Relaxed crystal structures

In2AlF5 (P4/mmm), relaxed in r2SCAN:
{"group": "P4/mmm", "cell": {"a": 6.237, "c": 3.71}, "sites": [["In", "2e", 0, 0.5, 0.5], ["Al", "1a", 0, 0, 0], ["F", "1b", 0, 0, 0.5], ["F", "4j", 0.2033, 0.2033, 0]]}

Rb2MnF5 (P4/mmm), relaxed in r2SCAN:
{"group": "P4/mmm", "cell": {"a": 6.013, "c": 4.174}, "sites": [["Rb", "2e", 0, 0.5, 0.5], ["Mn", "1a", 0, 0, 0], ["F", "1b", 0, 0, 0.5], ["F", "4j", 0.2188, 0.2188, 0]]}

RbPd2F5 (Imma), relaxed in r2SCAN:
{"group": "Imma", "cell": {"a": 6.309, "b": 7.748, "c": 10.626}, "sites": [["Rb", "4e", 0, 0.25, 0.6009], ["Pd", "4a", 0, 0, 0], ["Pd", "4c", 0.25, 0.25, 0.25], ["F", "4e", 0, 0.25, 0.9096], ["F", "16j", 0.266, 0.0705, 0.1189]]}

Rb2PdF5 (P4/mmm), relaxed in r2SCAN:
{"group": "P4/mmm", "cell": {"a": 6.05, "c": 4.217}, "sites": [["Rb", "2e", 0, 0.5, 0.5], ["Pd", "1a", 0, 0, 0], ["F", "1b", 0, 0, 0.5], ["F", "4j", 0.229, 0.229, 0]]}

Rb2CuF5 (P4/mmm), relaxed in HSE06:
{"group": "P4/mmm", "cell": {"a": 6.271, "c": 3.849}, "sites": [["Rb", "2e", 0, 0.5, 0.5], ["Cu", "1a", 0, 0, 0], ["F", "1b", 0, 0, 0.5], ["F", "4j", 0.2111, 0.2111, 0]]}

Rb2AgF5 (P4/mmm), relaxed in r2SCAN:
{"group": "P4/mmm", "cell": {"a": 6.244, "c": 4.094}, "sites": [["Rb", "2e", 0, 0.5, 0.5], ["Ag", "1a", 0, 0, 0], ["F", "1b", 0, 0, 0.5], ["F", "4j", 0.2331, 0.2331, 0]]}

K2CuF5 (P4/mmm), relaxed in r2SCAN:
{"group": "P4/mmm", "cell": {"a": 5.88, "c": 3.777}, "sites": [["K", "2e", 0, 0.5, 0.5], ["Cu", "1a", 0, 0, 0], ["F", "1b", 0, 0, 0.5], ["F", "4j", 0.2254, 0.2254, 0]]}

K2NiF5 (P4/mmm), relaxed in r2SCAN:
{"group": "P4/mmm", "cell": {"a": 5.714, "c": 3.926}, "sites": [["K", "2e", 0, 0.5, 0.5], ["Ni", "1a", 0, 0, 0], ["F", "1b", 0, 0, 0.5], ["F", "4j", 0.2242, 0.2242, 0]]}

RbAg2F5 (Cmmm), relaxed in r2SCAN:
{"group": "Cmmm", "cell": {"a": 5.286, "b": 4.376, "c": 11.12}, "sites": [["Rb", "2c", 0.5, 0, 0.5], ["Ag", "4k", 0, 0, 0.1816], ["F", "2a", 0, 0, 0], ["F", "4k", 0, 0, 0.3641], ["F", "4l", 0, 0.5, 0.186]]}

Rb2PdF5 (P4/mmm), relaxed in HSE06:
{"group": "P4/mmm", "cell": {"a": 6.162, "c": 4.262}, "sites": [["Rb", "2e", 0, 0.5, 0.5], ["Pd", "1a", 0, 0, 0], ["F", "1b", 0, 0, 0.5], ["F", "4j", 0.2235, 0.2235, 0]]}

K2CuF5 (Pnma), relaxed in r2SCAN:
{"group": "Pnma", "cell": {"a": 7.199, "b": 5.548, "c": 11.441}, "sites": [["K", "4c", 0.6533, 0.25, 0.0829], ["K", "4c", 0.9831, 0.25, 0.7803], ["Cu", "4c", 0.1644, 0.25, 0.0616], ["F", "4a", 0, 0, 0], ["F", "8d", 0.3173, 0.0067, 0.118], ["F", "4c", 0.0212, 0.25, 0.1961], ["F", "4c", 0.2885, 0.25, 0.916]]}

K2CuF5 (Pnma), relaxed in r2SCAN:
{"group": "Pnma", "cell": {"a": 5.998, "b": 7.316, "c": 10.369}, "sites": [["K", "4c", 0.5883, 0.25, 0.2056], ["K", "4c", 0.4806, 0.25, 0.8649], ["Cu", "4a", 0, 0, 0], ["F", "4c", 0.9038, 0.25, 0.0064], ["F", "8d", 0.2803, 0.0571, 0.0695], ["F", "8d", 0.8824, 0.9732, 0.167]]}
